Relaxed structures from a DFT study of interstitial Co inside the layer in free-standing monolayer 1T-SnS2

They can include metastable forms and reference structures, such as a clean host or a free molecule. Learned potentials proposed many of the starting structures, and made any amorphous part.

A slab (CoS72Sn36, charge +2, net moment 3 μB), relaxed in HSE06:
109
Lattice="21.9573 0 0 -10.9787 19.0156 0 0 0 19" pbc="T T F"
S 7.03 16.947 7.609
S 11.268 16.947 7.61
S 20.128 0.985 7.716
S 1.983 1.137 7.714
S 16.314 1.137 7.713
S 0.016 4.228 7.821
S 18.282 4.227 7.821
S 5.557 1.083 7.87
S 9.148 1.08 7.919
S 12.74 1.083 7.869
S 3.709 4.276 7.883
S 7.339 4.273 7.942
S 10.958 4.273 7.942
S 14.589 4.276 7.883
S -1.83 7.396 7.906
S 1.847 7.41 7.936
S 16.45 7.41 7.935
S -7.221 16.881 7.858
S -3.632 16.9 7.924
S -0.028 16.9 7.924
S 3.56 16.882 7.857
S 5.52 7.45 7.996
S 12.778 7.449 7.995
S 9.148 7.461 8.028
S -3.669 10.556 7.965
S 0.009 10.556 7.966
S 3.688 10.587 8.037
S 14.61 10.586 8.037
S -5.503 13.708 7.982
S -1.83 13.72 7.957
S 1.843 13.708 7.981
S 5.586 13.692 8.138
S 12.712 13.692 8.138
S 7.353 10.675 8.167
S 10.945 10.674 8.166
Co 9.149 16.433 8.185
S 9.149 14.09 8.63
Sn 0.165 0.033 8.993
Sn 18.132 0.033 8.993
Sn 20.128 3.152 9.217
Sn 3.742 0.026 9.268
Sn 14.555 0.026 9.267
Sn 1.86 3.19 9.264
Sn 16.438 3.191 9.264
Sn -0.005 6.323 9.337
Sn 18.302 6.323 9.337
Sn -9.02 15.894 9.3
Sn 5.359 15.895 9.298
Sn 7.344 0.015 9.37
Sn 10.953 0.015 9.369
Sn 5.51 3.189 9.355
Sn 9.148 3.185 9.392
Sn 12.787 3.189 9.354
Sn 3.659 6.339 9.39
Sn 7.321 6.344 9.446
Sn 10.976 6.344 9.445
Sn 14.638 6.339 9.39
Sn -5.472 9.49 9.431
Sn -1.83 9.489 9.399
Sn 1.812 9.49 9.432
Sn -3.64 12.661 9.419
Sn -0.02 12.661 9.419
Sn -5.426 15.849 9.383
Sn -1.83 15.847 9.396
Sn 1.765 15.849 9.382
Sn 5.463 9.485 9.511
Sn 12.834 9.485 9.51
Sn -7.258 12.663 9.507
Sn 3.597 12.664 9.507
Sn 9.149 9.49 9.554
Sn 7.213 12.618 9.774
Sn 11.085 12.617 9.773
S 9.149 17.704 10.354
S -0.016 1.983 10.602
S 18.313 1.983 10.602
S 3.64 2.096 10.745
S 14.657 2.096 10.744
S -1.83 5.196 10.747
S -9.176 17.989 10.657
S 5.516 17.989 10.656
S 7.312 2.122 10.825
S 10.986 2.122 10.824
S 1.802 5.226 10.784
S 16.495 5.226 10.784
S 12.825 5.27 10.85
S -3.643 8.401 10.843
S -0.017 8.401 10.843
Sn 9.149 15.344 10.848
S -5.495 17.982 10.797
S -1.83 17.971 10.837
S 1.835 17.982 10.796
S 5.472 5.27 10.85
S 9.149 5.281 10.88
S 3.618 8.408 10.898
S 14.68 8.407 10.898
S -5.441 11.603 10.912
S -1.83 11.598 10.869
S 1.781 11.603 10.912
S -7.297 14.84 10.857
S -3.648 14.792 10.859
S -0.012 14.792 10.859
S 3.637 14.84 10.857
S 7.303 8.444 10.959
S 10.995 8.444 10.958
S 5.365 11.552 11.056
S 9.15 11.647 11.109
S 12.932 11.551 11.055
S 6.956 14.678 11.391
S 11.344 14.679 11.39

A slab (CoS72Sn36, charge +1, net moment 2 μB), relaxed in HSE06:
109
Lattice="21.9573 0 0 -10.9787 19.0156 0 0 0 19" pbc="T T F"
S 9.156 1.068 7.938
S 12.809 1.065 7.934
S 7.333 4.232 7.939
S 10.984 4.229 7.939
S 14.643 4.226 7.942
S -1.827 7.398 7.923
S 1.837 7.396 7.929
S 5.506 7.393 7.934
S 9.156 7.395 7.938
S 12.812 7.395 7.935
S 16.469 7.391 7.927
S -3.658 10.564 7.909
S 0.006 10.565 7.907
S 3.671 10.564 7.915
S 7.329 10.558 7.932
S 10.983 10.566 7.942
S 14.637 10.564 7.928
S -5.484 13.732 7.926
S -1.825 13.736 7.909
S 1.838 13.736 7.91
S 5.497 13.732 7.931
S -3.655 16.906 7.934
S 0.007 16.91 7.917
S 3.664 16.908 7.932
S 5.491 1.074 7.983
S 16.456 1.057 7.953
S 20.077 1.098 7.965
S -0.002 4.234 7.98
S 3.679 4.216 7.978
S 18.309 4.215 7.965
S 9.146 13.72 7.953
S 12.807 13.745 7.967
S 10.992 16.834 7.965
S -7.31 16.895 7.985
S 7.32 16.902 7.968
S 1.837 1.058 8.173
Sn 10.737 18.874 9.264
Sn 10.993 -0.002 9.382
Sn 14.613 -0.001 9.394
Sn 5.54 3.197 9.395
Sn 9.169 3.178 9.398
Sn 12.809 3.176 9.395
Sn 16.452 3.181 9.41
Sn 1.838 3.322 9.449
Sn 7.338 6.349 9.397
Sn 10.989 6.342 9.391
Sn 14.639 6.344 9.389
Sn -3.666 6.362 9.387
Sn -0.007 6.388 9.394
Sn 3.684 6.393 9.393
Sn -5.483 9.509 9.372
Sn -1.829 9.522 9.361
Sn 1.835 9.526 9.364
Sn 5.497 9.519 9.379
Sn 9.157 9.502 9.393
Sn 12.815 9.503 9.39
Sn -7.3 12.656 9.389
Sn -3.645 12.668 9.363
Sn 0.006 12.679 9.355
Sn 3.656 12.675 9.367
Sn 7.307 12.653 9.393
Sn 10.982 12.655 9.41
Sn -5.449 15.812 9.399
Sn -1.81 15.84 9.366
Sn 1.828 15.842 9.368
Sn 5.465 15.831 9.39
Sn 9.096 15.773 9.434
Sn -3.6 19.007 9.398
Sn 7.231 19.003 9.436
Sn -1.854 3.215 9.463
Sn -9.119 15.798 9.466
Sn -7.183 18.942 9.457
Co 1.432 0.825 10.789
S 10.979 2.109 10.843
S 14.629 2.111 10.849
S 5.491 5.278 10.849
S 9.156 5.285 10.845
S 12.813 5.285 10.843
S 16.47 5.293 10.845
S -3.654 8.47 10.825
S 0.005 8.483 10.828
S 3.672 8.486 10.835
S 7.317 8.452 10.841
S 10.984 8.45 10.842
S 14.648 8.455 10.833
S -5.468 11.612 10.826
S -1.819 11.624 10.814
S 1.831 11.626 10.816
S 5.481 11.619 10.835
S 9.143 11.61 10.848
S 12.82 11.614 10.846
S -3.627 14.775 10.831
S 0.008 14.784 10.818
S 3.647 14.78 10.831
S -1.791 17.95 10.838
S 1.826 17.95 10.836
S 7.316 2.115 10.852
S 18.276 2.105 10.872
S -1.842 5.344 10.861
S 1.871 5.385 10.873
S -7.271 14.745 10.864
S 7.283 14.758 10.866
S 10.96 14.772 10.873
S -5.379 17.94 10.88
S 5.445 17.94 10.867
S 9.069 17.911 10.872
S 3.596 2.079 10.968
S -0.031 2.46 11.09
S -8.868 17.754 11.093

A slab (CoS72Sn36, charge +1, net moment 2 μB), relaxed in HSE06:
109
Lattice="21.9573 0 0 -10.9787 19.0156 0 0 0 19" pbc="T T F"
Co 9.15 15.847 7.806
S 9.149 13.62 8.136
S 7.221 16.96 8.138
S 11.079 16.961 8.137
S 20.128 1.039 8.19
S 1.847 1.078 8.164
S 5.502 1.064 8.171
S 9.149 1.06 8.179
S 12.796 1.064 8.17
S 16.451 1.078 8.164
S -0.001 4.226 8.182
S 3.667 4.232 8.177
S 7.321 4.225 8.18
S 10.977 4.225 8.18
S 14.632 4.232 8.177
S 18.299 4.226 8.181
S -1.829 7.396 8.185
S 1.831 7.395 8.183
S 5.488 7.387 8.178
S 9.149 7.381 8.172
S 12.81 7.387 8.178
S 16.467 7.396 8.183
S 7.309 10.539 8.165
S 10.989 10.539 8.165
S -3.659 10.565 8.185
S 0 10.565 8.185
S 3.66 10.566 8.182
S 14.638 10.566 8.182
S -5.49 13.733 8.181
S -1.83 13.734 8.182
S 1.831 13.733 8.181
S 5.506 13.743 8.19
S 12.793 13.743 8.19
S -7.291 16.908 8.163
S -3.651 16.906 8.176
S -0.008 16.906 8.176
S 3.633 16.908 8.163
Sn 0.034 0.048 9.612
Sn 3.685 0.015 9.611
Sn 7.327 0.004 9.632
Sn 10.971 0.004 9.631
Sn 14.613 0.015 9.611
Sn 18.265 0.048 9.612
Sn -1.83 3.195 9.635
Sn 1.844 3.189 9.626
Sn 5.497 3.174 9.632
Sn 9.149 3.17 9.635
Sn 12.801 3.174 9.632
Sn 16.454 3.189 9.626
Sn -3.66 6.346 9.634
Sn 0.001 6.346 9.635
Sn 3.661 6.339 9.634
Sn 7.319 6.33 9.633
Sn 10.979 6.33 9.633
Sn 14.638 6.339 9.634
Sn -5.483 9.505 9.635
Sn -1.83 9.508 9.638
Sn 1.824 9.505 9.635
Sn 5.48 9.486 9.627
Sn 9.149 9.479 9.613
Sn 12.818 9.486 9.627
Sn 7.296 12.626 9.611
Sn 11.003 12.625 9.611
Sn -7.297 12.665 9.635
Sn -3.653 12.674 9.635
Sn -0.006 12.674 9.634
Sn 3.638 12.665 9.635
Sn -1.83 15.848 9.632
Sn -9.091 15.853 9.61
Sn -5.466 15.85 9.625
Sn 1.807 15.85 9.625
Sn 5.432 15.853 9.61
Sn 9.149 15.848 10.279
S 0.003 2.119 11.078
S 3.659 2.11 11.076
S 7.319 2.113 11.084
S 10.98 2.113 11.084
S 14.639 2.11 11.076
S 18.295 2.119 11.078
S -1.83 5.287 11.089
S 1.829 5.284 11.085
S 5.489 5.283 11.086
S 9.149 5.283 11.085
S 12.809 5.283 11.085
S 16.469 5.284 11.085
S -3.659 8.452 11.089
S 0 8.452 11.089
S 3.659 8.452 11.085
S 7.322 8.454 11.077
S 10.976 8.454 11.077
S 14.64 8.452 11.085
S -5.485 11.619 11.09
S -1.829 11.621 11.089
S 1.826 11.619 11.089
S 5.486 11.617 11.078
S 9.149 11.628 11.051
S 12.812 11.617 11.078
S -7.313 14.79 11.077
S -3.659 14.789 11.084
S 0 14.79 11.084
S 3.654 14.79 11.077
S -9.154 17.957 11.051
S -5.492 17.961 11.076
S -1.829 17.959 11.084
S 1.833 17.961 11.075
S 5.495 17.957 11.051
S 7.21 14.727 11.193
S 11.088 14.727 11.193
S 9.149 18.087 11.194

A slab (CoS72Sn36, charge +1, net moment 2 μB), relaxed in HSE06:
109
Lattice="21.9573 0 0 -10.9787 19.0156 0 0 0 19" pbc="T T F"
S 9.156 1.066 7.939
S 12.809 1.062 7.935
S 7.333 4.229 7.942
S 10.983 4.226 7.941
S 14.643 4.223 7.942
S -1.827 7.396 7.926
S 1.837 7.394 7.934
S 5.505 7.39 7.939
S 9.155 7.392 7.941
S 12.811 7.392 7.935
S 16.469 7.389 7.927
S -3.658 10.561 7.909
S 0.006 10.563 7.909
S 3.671 10.562 7.917
S 7.328 10.555 7.933
S 10.983 10.563 7.942
S 14.637 10.561 7.927
S -5.484 13.73 7.926
S -1.825 13.734 7.909
S 1.837 13.734 7.911
S 5.497 13.73 7.932
S -3.654 16.904 7.934
S 0.007 16.908 7.918
S 3.664 16.905 7.932
S 5.492 1.072 7.986
S 16.456 1.055 7.953
S 20.075 1.098 7.961
S 0 4.234 7.985
S 3.678 4.215 7.985
S 18.309 4.213 7.966
S 9.146 13.717 7.952
S 12.807 13.743 7.965
S 10.991 16.831 7.959
S -7.308 16.893 7.983
S 7.319 16.899 7.967
S 1.839 1.058 8.169
Sn 10.739 18.873 9.253
Sn 5.54 3.195 9.399
Sn 9.168 3.175 9.401
Sn 12.809 3.173 9.395
Sn 16.452 3.178 9.41
Sn 7.338 6.347 9.401
Sn 10.989 6.34 9.392
Sn 14.639 6.341 9.389
Sn -3.666 6.36 9.388
Sn -0.007 6.385 9.399
Sn 3.683 6.39 9.399
Sn -5.483 9.507 9.372
Sn -1.829 9.52 9.363
Sn 1.835 9.523 9.366
Sn 5.497 9.517 9.381
Sn 9.156 9.5 9.394
Sn 12.815 9.501 9.389
Sn -7.301 12.654 9.388
Sn -3.645 12.666 9.363
Sn 0.006 12.676 9.356
Sn 3.656 12.673 9.368
Sn 7.307 12.651 9.393
Sn 10.982 12.653 9.41
Sn -5.449 15.811 9.398
Sn -1.81 15.837 9.366
Sn 1.828 15.84 9.368
Sn 5.465 15.828 9.391
Sn 9.096 15.772 9.433
Sn -3.601 19.005 9.399
Sn 0.015 19.012 9.383
Sn 3.635 19.012 9.394
Sn 7.232 19.001 9.435
Sn -1.854 3.213 9.464
Sn 1.837 3.318 9.458
Sn -9.12 15.797 9.461
Sn -7.185 18.941 9.457
Co 1.429 0.822 10.789
S 10.98 2.107 10.844
S 14.628 2.108 10.849
S 9.156 5.282 10.848
S 12.813 5.283 10.843
S 16.469 5.291 10.845
S 10.985 8.449 10.843
S -3.655 8.469 10.826
S 0.004 8.482 10.831
S 3.673 8.485 10.838
S 7.318 8.45 10.844
S 14.648 8.453 10.833
S -5.469 11.61 10.826
S -1.82 11.623 10.814
S 1.83 11.625 10.818
S 5.482 11.617 10.836
S 9.144 11.608 10.848
S 12.82 11.611 10.845
S -3.628 14.772 10.831
S 0.007 14.782 10.818
S 3.647 14.778 10.831
S -1.791 17.947 10.839
S 1.826 17.948 10.837
S 7.316 2.113 10.854
S 18.275 2.101 10.872
S -1.844 5.341 10.863
S 5.491 5.274 10.854
S 1.87 5.383 10.88
S -7.272 14.743 10.862
S 7.283 14.756 10.866
S 10.961 14.77 10.87
S -5.38 17.938 10.88
S 5.446 17.938 10.867
S 9.073 17.911 10.867
S 3.594 2.073 10.971
S -0.035 2.455 11.091
S -8.869 17.752 11.088

A slab (CoS72Sn36, charge +2, net moment 1 μB), relaxed in HSE06:
109
Lattice="21.9573 0 0 -10.9787 19.0156 0 0 0 19" pbc="T T F"
Co 9.332 15.741 7.713
S 12.831 1.044 8.143
S 5.503 1.071 8.131
S 9.164 1.054 8.136
S 7.323 4.223 8.145
S 10.989 4.214 8.136
S 9.143 7.375 8.13
S 12.809 7.384 8.133
S 10.966 10.545 8.109
S 14.624 10.575 8.137
S 9.064 13.601 8.068
S -5.506 13.741 8.137
S 12.754 13.765 8.13
S -7.309 16.923 8.109
S -3.65 16.908 8.132
S 11.05 17.043 8.07
S 16.525 1.022 8.204
S 1.833 1.098 8.158
S -0.006 4.23 8.198
S 3.663 4.237 8.165
S 14.653 4.212 8.155
S 18.31 4.218 8.202
S -1.833 7.396 8.183
S 1.826 7.397 8.182
S 5.481 7.386 8.165
S 16.468 7.396 8.16
S 7.284 10.54 8.157
S -3.666 10.568 8.159
S -0.003 10.567 8.182
S 3.653 10.567 8.196
S -1.83 13.733 8.159
S 1.842 13.727 8.2
S 0.019 16.897 8.154
S 3.719 16.871 8.203
S 20.118 1.051 8.252
S 5.49 13.745 8.25
S 7.509 16.794 8.354
Sn 10.992 12.621 9.549
Sn -9.093 15.863 9.549
Sn 3.695 0.028 9.573
Sn 7.334 0.006 9.586
Sn 10.98 0.001 9.595
Sn 14.629 0.006 9.601
Sn 0.055 0.097 9.641
Sn 1.857 3.21 9.632
Sn 5.505 3.176 9.605
Sn 9.156 3.165 9.591
Sn 12.808 3.168 9.596
Sn 16.458 3.208 9.636
Sn 3.662 6.337 9.63
Sn 7.321 6.321 9.605
Sn 10.981 6.323 9.586
Sn 14.635 6.346 9.602
Sn -3.666 6.364 9.634
Sn 0.001 6.361 9.641
Sn -5.493 9.513 9.604
Sn -1.841 9.515 9.627
Sn 1.81 9.496 9.64
Sn 5.468 9.464 9.631
Sn 9.142 9.462 9.572
Sn 12.811 9.488 9.578
Sn 7.263 12.581 9.639
Sn -7.306 12.669 9.589
Sn -3.666 12.678 9.604
Sn -0.025 12.67 9.634
Sn -1.838 15.846 9.601
Sn 1.791 15.836 9.634
Sn -5.471 15.854 9.577
Sn 18.312 0.134 9.746
Sn -1.816 3.239 9.681
Sn 3.607 12.631 9.68
Sn 5.382 15.768 9.744
Sn 9.014 15.925 10.348
S 7.33 2.105 11.045
S 10.993 2.104 11.044
S 9.161 5.277 11.045
S 12.813 5.279 11.045
S 10.977 8.459 11.029
S 14.623 8.467 11.048
S 9.16 11.637 11.015
S 12.789 11.642 11.025
S -7.347 14.796 11.025
S -3.68 14.795 11.047
S -9.157 17.941 11.016
S -5.497 17.957 11.029
S -1.825 17.957 11.045
S 0.017 2.143 11.112
S 3.669 2.103 11.058
S 14.654 2.095 11.06
S -1.832 5.321 11.112
S 1.834 5.293 11.091
S 5.499 5.277 11.068
S 16.455 5.305 11.079
S 3.652 8.443 11.09
S 7.332 8.448 11.058
S -3.677 8.47 11.077
S -0.014 8.46 11.093
S -5.508 11.631 11.054
S -1.854 11.627 11.077
S 1.795 11.604 11.111
S 5.471 11.591 11.111
S -0.025 14.79 11.078
S 11.008 14.773 11.08
S 5.56 17.918 11.068
S 1.853 17.954 11.059
S 18.293 2.186 11.155
S 3.594 14.758 11.154
S 7.188 14.67 11.286
S 9.187 18.133 11.287

A slab (CoS72Sn36, net moment 1 μB), relaxed in HSE06:
109
Lattice="21.9573 0 0 -10.9787 19.0156 0 0 0 19" pbc="T T F"
S 1.697 0.988 7.912
S 5.58 1.11 7.936
S 12.801 1.064 7.939
S 16.43 1.065 7.926
S 20.039 1.066 7.909
S 3.741 4.276 7.945
S 3.654 10.556 7.939
S 7.322 10.553 7.937
S 1.812 13.723 7.926
S 5.471 13.711 7.908
S 9.137 13.696 7.923
S -7.315 16.843 7.938
S 10.94 16.824 7.906
S -0.009 16.902 7.939
S 3.631 16.899 7.91
S 7.272 16.877 7.883
S 9.172 1.061 7.96
S 7.31 4.221 8.015
S 10.985 4.234 7.968
S 14.648 4.234 7.964
S 18.321 4.221 7.991
S -0.042 4.253 7.956
S -1.835 7.4 7.981
S 1.834 7.401 7.97
S 5.504 7.411 7.96
S 9.159 7.396 7.968
S 12.818 7.4 7.973
S 16.477 7.394 7.983
S -3.665 10.56 7.976
S -0.013 10.558 7.956
S 10.99 10.568 7.962
S 14.643 10.571 7.981
S -5.485 13.724 7.977
S -1.84 13.725 7.955
S 12.815 13.754 7.986
S -3.65 16.903 7.965
Sn -7.129 18.938 9.228
Sn 1.864 3.376 9.265
Sn 5.463 15.831 9.344
Sn 10.82 18.926 9.306
Sn 7.379 0.002 9.428
Sn 10.993 0.001 9.401
Sn 9.175 3.177 9.434
Sn 12.821 3.172 9.409
Sn 16.471 3.165 9.414
Sn 10.991 6.346 9.425
Sn 14.645 6.34 9.426
Sn 18.3 6.328 9.441
Sn -0.012 6.38 9.437
Sn 3.692 6.389 9.43
Sn 7.339 6.358 9.434
Sn -5.491 9.507 9.433
Sn -1.836 9.515 9.427
Sn 1.829 9.52 9.401
Sn 5.497 9.52 9.399
Sn 9.157 9.517 9.408
Sn 12.813 9.513 9.424
Sn -3.656 12.668 9.425
Sn -0.003 12.675 9.394
Sn 3.65 12.673 9.371
Sn 7.304 12.663 9.373
Sn 10.976 12.682 9.411
Sn 14.631 12.684 9.436
Sn -5.458 15.816 9.431
Sn -1.819 15.84 9.4
Sn 1.822 15.84 9.372
Sn 9.095 15.804 9.351
Sn 3.64 19.01 9.376
Sn 7.255 18.99 9.354
Sn 20.139 3.131 9.46
Sn 5.515 3.184 9.525
Sn 12.78 15.874 9.452
Co 2.084 1.195 10.339
S 14.641 2.1 10.849
S 1.83 11.629 10.843
S 5.479 11.625 10.835
S 9.139 11.629 10.847
S 0.007 14.786 10.843
S 3.65 14.784 10.816
S 7.278 14.765 10.812
S 10.937 14.787 10.85
S -5.455 17.941 10.843
S 1.829 17.948 10.837
S 5.447 17.935 10.814
S 9.031 17.891 10.792
S -0.135 1.906 10.943
S 7.402 2.1 10.895
S 11.013 2.11 10.863
S 18.275 2.077 10.854
S -1.816 5.272 10.884
S 1.829 5.329 10.859
S 9.174 5.296 10.881
S 12.819 5.282 10.869
S 16.468 5.274 10.878
S 5.521 5.36 10.896
S -3.656 8.45 10.882
S 0 8.479 10.878
S 3.664 8.485 10.867
S 7.333 8.483 10.862
S 10.983 8.462 10.868
S 14.64 8.453 10.879
S -5.489 11.625 10.88
S -1.824 11.625 10.869
S 12.802 11.625 10.875
S -7.321 14.809 10.876
S -3.637 14.778 10.875
S -9.393 17.943 10.935
S -1.8 17.946 10.866
S 3.88 2.258 11.117

A slab (CoS72Sn36, net moment 3 μB), relaxed in HSE06:
109
Lattice="21.9573 0 0 -10.9787 19.0156 0 0 0 19" pbc="T T F"
S 9.177 1.056 7.933
S 12.813 1.069 7.893
S 16.446 1.077 7.897
S 10.963 4.226 7.928
S 14.623 4.237 7.915
S 18.277 4.238 7.928
S -1.859 7.403 7.897
S 1.829 7.391 7.893
S 5.485 7.387 7.904
S 9.144 7.388 7.914
S 12.796 7.402 7.919
S 16.451 7.403 7.915
S -3.668 10.554 7.893
S -0.001 10.554 7.863
S 3.668 10.556 7.866
S 7.326 10.56 7.882
S 10.983 10.572 7.914
S 14.63 10.578 7.927
S -5.475 13.71 7.933
S -1.812 13.716 7.874
S 1.844 13.726 7.854
S 5.501 13.731 7.866
S 9.154 13.742 7.904
S -3.621 16.881 7.922
S 0.024 16.897 7.874
S 3.668 16.909 7.864
S 7.321 16.906 7.893
S 5.604 1.088 7.973
S 20.087 1.085 7.952
S -0.045 4.247 7.952
S 3.654 4.216 7.981
S 7.295 4.198 7.976
S 12.82 13.769 7.975
S -7.289 16.788 7.972
S 10.984 16.913 7.98
S 1.728 1.115 8.156
Sn 14.631 0 9.335
Sn -1.834 9.514 9.335
Sn 1.83 9.512 9.317
Sn 5.491 9.51 9.33
Sn 0.018 12.665 9.307
Sn 3.667 12.673 9.306
Sn 7.318 12.674 9.33
Sn -1.782 15.819 9.332
Sn 1.849 15.837 9.307
Sn 5.486 15.844 9.317
Sn -6.999 18.831 9.34
Sn 18.238 0.008 9.357
Sn 9.153 3.17 9.406
Sn 12.801 3.177 9.369
Sn 16.442 3.184 9.374
Sn 20.077 3.199 9.41
Sn 1.778 3.293 9.428
Sn 7.317 6.345 9.376
Sn 10.971 6.342 9.374
Sn 14.621 6.348 9.37
Sn -0.037 6.387 9.357
Sn 3.655 6.362 9.373
Sn 18.272 6.354 9.374
Sn 9.144 9.511 9.352
Sn 12.802 9.513 9.374
Sn 16.458 9.511 9.368
Sn -3.63 12.643 9.351
Sn -7.317 12.673 9.405
Sn 10.972 12.676 9.376
Sn -5.398 15.761 9.419
Sn 9.126 15.839 9.373
Sn -3.54 18.979 9.419
Sn 0.044 19.007 9.351
Sn 10.845 18.999 9.428
Sn 5.487 3.177 9.489
Sn 12.8 15.845 9.488
S 10.997 2.107 10.824
S 14.625 2.109 10.809
S 18.251 2.126 10.835
S -1.864 5.316 10.835
S 9.152 5.292 10.835
S 12.8 5.288 10.822
S 16.444 5.296 10.823
S 1.763 5.389 10.84
S -3.663 8.465 10.809
S -0.013 8.49 10.791
S 3.653 8.479 10.793
S 7.314 8.472 10.802
S 10.967 8.458 10.815
S 14.629 8.456 10.821
S -5.474 11.608 10.824
S -1.8 11.605 10.786
S 1.839 11.621 10.763
S 5.485 11.623 10.774
S 9.129 11.615 10.802
S 12.802 11.613 10.835
S -3.574 14.716 10.824
S 0.039 14.767 10.771
S 3.664 14.782 10.763
S 7.292 14.782 10.793
S -1.723 17.922 10.825
S 1.858 17.941 10.786
S 5.449 17.951 10.792
S 9.023 17.963 10.841
Co 2.296 0.787 10.879
S -0.031 2.131 10.943
S 7.357 2.085 10.878
S 5.498 5.346 10.852
S -7.276 14.771 10.877
S 10.928 14.751 10.852
S -5.216 17.801 10.905
S 3.626 2.562 11.146
S -9.554 17.764 11.146

A slab (CoS72Sn36, charge -1, net moment 2 μB), relaxed in HSE06:
109
Lattice="21.9573 0 0 -10.9787 19.0156 0 0 0 19" pbc="T T F"
S 5.543 1.096 7.943
S 9.163 1.069 7.948
S 12.798 1.064 7.939
S 16.445 1.052 7.95
S 19.998 1.091 7.91
S 1.981 1.253 7.903
S -0.013 4.275 7.904
S 3.732 4.318 7.903
S -1.838 7.413 7.892
S 1.833 7.442 7.859
S 5.529 7.433 7.898
S 9.161 7.39 7.937
S 12.819 7.386 7.945
S 16.471 7.378 7.931
S -3.671 10.565 7.895
S -0.015 10.583 7.867
S 3.665 10.583 7.868
S 7.327 10.557 7.904
S 10.986 10.558 7.943
S 14.635 10.551 7.934
S -5.487 13.729 7.92
S -1.846 13.743 7.893
S 1.815 13.747 7.878
S 5.47 13.728 7.891
S 9.128 13.694 7.937
S 10.946 16.695 7.913
S -7.331 16.843 7.928
S -3.667 16.9 7.93
S -0.013 16.918 7.91
S 3.634 16.903 7.906
S 7.284 16.875 7.922
S 7.324 4.224 7.967
S 10.985 4.221 7.955
S 14.652 4.215 7.955
S 18.327 4.194 7.972
S 12.799 13.746 7.995
Sn 10.757 18.841 9.232
Sn 1.879 3.328 9.325
Sn 0.006 6.381 9.332
Sn 3.687 6.408 9.338
Sn -1.834 9.518 9.332
Sn 1.828 9.528 9.306
Sn 5.496 9.526 9.341
Sn -0.01 12.684 9.323
Sn 3.647 12.68 9.323
Sn 1.814 15.847 9.344
Sn -7.203 18.941 9.258
Sn 7.348 0.006 9.405
Sn 10.979 0.004 9.388
Sn -1.765 3.15 9.447
Sn 5.474 3.196 9.447
Sn 9.15 3.179 9.416
Sn 12.818 3.17 9.405
Sn 16.492 3.16 9.416
Sn -3.64 6.324 9.381
Sn 7.327 6.349 9.391
Sn 10.988 6.336 9.399
Sn 14.652 6.328 9.396
Sn -5.481 9.494 9.369
Sn 9.152 9.503 9.384
Sn 12.813 9.498 9.396
Sn -3.665 12.672 9.352
Sn 7.299 12.653 9.365
Sn 10.971 12.66 9.416
Sn 14.64 12.659 9.396
Sn -5.488 15.823 9.394
Sn -1.838 15.848 9.355
Sn 5.461 15.831 9.351
Sn 9.089 15.774 9.408
Sn 3.637 19.011 9.386
Sn 7.257 18.985 9.406
Sn 12.789 15.837 9.512
Co 1.759 0.76 10.43
S -1.806 5.319 10.827
S 5.51 5.345 10.844
S 16.475 5.281 10.85
S 1.86 5.427 10.783
S 10.984 8.446 10.842
S 14.653 8.442 10.836
S -3.644 8.458 10.808
S 0 8.496 10.777
S 3.668 8.511 10.785
S 7.317 8.469 10.823
S -5.465 11.59 10.82
S -1.829 11.626 10.787
S 1.821 11.629 10.771
S 5.463 11.616 10.799
S 9.132 11.588 10.84
S 7.256 14.739 10.831
S -3.645 14.778 10.821
S -0.007 14.785 10.793
S 3.631 14.776 10.794
S -1.808 17.948 10.837
S 1.809 17.944 10.826
S 5.43 17.931 10.836
S -5.451 17.964 10.821
S 7.338 2.128 10.867
S 10.987 2.111 10.852
S 14.638 2.112 10.852
S 18.305 2.089 10.864
S 3.625 2.323 10.945
S 9.162 5.295 10.853
S 12.82 5.282 10.851
S 12.808 11.585 10.855
S -7.268 14.719 10.862
S 10.915 14.722 10.887
S 8.971 17.839 10.862
S 0.136 2.433 10.976
S -8.88 17.671 11.141
